Relaxed structures: Sc2VRh5B2

One point defect at a time was put into Sc2VRh5B2: Sc-on-Rh antisite (14-fold site); V-on-Rh antisite (14-fold site). The perfect cell has 40 atoms. Its lattice was held, and the atoms relaxed.

Sc2VRh5B2 (P4/mbm), spin-polarized, relaxed in r2SCAN:
{"group": "P4/mbm", "cell": {"a": 9.334, "c": 3.042}, "sites": [["B", "4g", 0.1238, 0.3762, 0], ["Rh", "2c", 0, 0.5, 0.5], ["Rh", "8j", 0.0709, 0.2189, 0.5], ["Sc", "4g", 0.1755, 0.6755, 0], ["V", "2a", 0, 0, 0]]}

Sc2VRh5B2 (P4/mbm), spin-polarized, relaxed in PBEsol:
{"group": "P4/mbm", "cell": {"a": 9.177, "c": 3.079}, "sites": [["B", "4g", 0.1225, 0.3775, 0], ["Rh", "2c", 0, 0.5, 0.5], ["Rh", "8j", 0.0712, 0.2163, 0.5], ["Sc", "4g", 0.175, 0.675, 0], ["V", "2a", 0, 0, 0]]}
